Relaxed crystal structures

Cs2(H3PO4)(SeO4) (P21/c), relaxed in r2SCAN:
{"group": "P2_1/c", "cell": {"a": 12.245, "b": 7.905, "c": 10.158, "beta": 90.73}, "sites": [["Cs", "4e", 0.0565, 0.158, 0.3288], ["Cs", "4e", 0.4445, 0.6572, 0.6781], ["H", "4e", 0.1898, 0.0533, 0.0683], ["H", "4e", 0.2354, 0.5097, 0.2681], ["H", "4e", 0.2979, 0.6261, 0.9282], ["P", "4e", 0.1751, 0.6674, 0.4348], ["Se", "4e", 0.3191, 0.1592, 0.5632], ["O", "4e", 0.0863, 0.706, 0.9244], ["O", "4e", 0.1704, 0.5717, 0.5704], ["O", "4e", 0.1686, 0.5265, 0.3264], ["O", "4e", 0.1996, 0.2471, 0.0804], ["O", "4e", 0.2928, 0.7443, 0.4241], ["O", "4e", 0.3201, 0.0609, 0.4191], ["O", "4e", 0.3338, 0.016, 0.6815], ["O", "4e", 0.419, 0.2043, 0.0716]]}

KH2PO4 (Fdd2), relaxed in r2SCAN:
{"group": "Fdd2", "cell": {"a": 10.523, "b": 10.601, "c": 6.945}, "sites": [["K", "8a", 0, 0, 0.516], ["P", "8a", 0, 0, -0.0036], ["O", "16b", 0.1149, -0.034, 0.1344], ["O", "16b", 0.0344, 0.1161, -0.1189], ["H", "16b", 0.1839, 0.0351, 0.1331]]}

BPO4 (I-4), relaxed in PBE0:
{"group": "I-4", "cell": {"a": 4.392, "c": 6.658}, "sites": [["P", "2a", 0, 0, 0], ["B", "2c", 0, 0.5, 0.25], ["O", "8g", 0.1312, 0.2583, 0.1269]]}

BPO4 (P3121), relaxed in r2SCAN:
{"group": "P3_121", "cell": {"a": 4.476, "c": 9.942}, "sites": [["B", "3a", 0.4661, 0, "1/3"], ["P", "3b", 0.4652, 0, "5/6"], ["O", "6c", 0.4067, 0.271, 0.3854], ["O", "6c", 0.4049, 0.282, 0.8902]]}

AlPO4 (P3121), relaxed in r2SCAN:
{"group": "P3_121", "cell": {"a": 4.95, "c": 10.965}, "sites": [["Al", "3a", 0.4656, 0, "1/3"], ["P", "3b", 0.4656, 0, "5/6"], ["O", "6c", 0.4161, 0.2937, 0.397], ["O", "6c", 0.4143, 0.2592, 0.8831]]}

Si5O(PO4)6 (R-3), relaxed in r2SCAN:
{"group": "R-3", "cell": {"a": 7.869, "c": 24.192}, "sites": [["Si", "3a", 0, 0, 0], ["Si", "6c", 0, 0, 0.1799], ["Si", "6c", 0, 0, 0.4341], ["P", "18f", 0.2856, 0.2665, 0.0925], ["O", "3b", 0, 0, 0.5], ["O", "18f", 0.13, 0.2128, 0.1374], ["O", "18f", 0.2092, 0.1445, 0.0407], ["O", "18f", 0.3538, 0.4854, 0.0768], ["O", "18f", 0.4605, 0.253, 0.1116]]}

BPO4 (C2221), relaxed in r2SCAN:
{"group": "C222_1", "cell": {"a": 6.318, "b": 6.314, "c": 6.15}, "sites": [["P", "4a", 0.3128, 0, 0], ["B", "4b", 0, 0.8143, 0.25], ["O", "8c", 0.1818, 0.9507, 0.2026], ["O", "8c", 0.4561, 0.1876, 0.0567]]}

BeBPSO8 (P2), relaxed in r2SCAN:
{"group": "P2", "cell": {"a": 4.375, "b": 6.863, "c": 4.385, "beta": 89.78}, "sites": [["P", "1a", 0, 0, 0], ["S", "1d", 0.5, 0.4853, 0.5], ["B", "1c", 0.5, 0.2365, 0], ["Be", "1b", 0, 0.7528, 0.5], ["O", "2e", 0.2532, 0.1341, 0.1375], ["O", "2e", 0.8535, 0.8799, 0.2469], ["O", "2e", 0.7409, 0.5987, 0.6419], ["O", "2e", 0.3572, 0.3626, 0.7471]]}
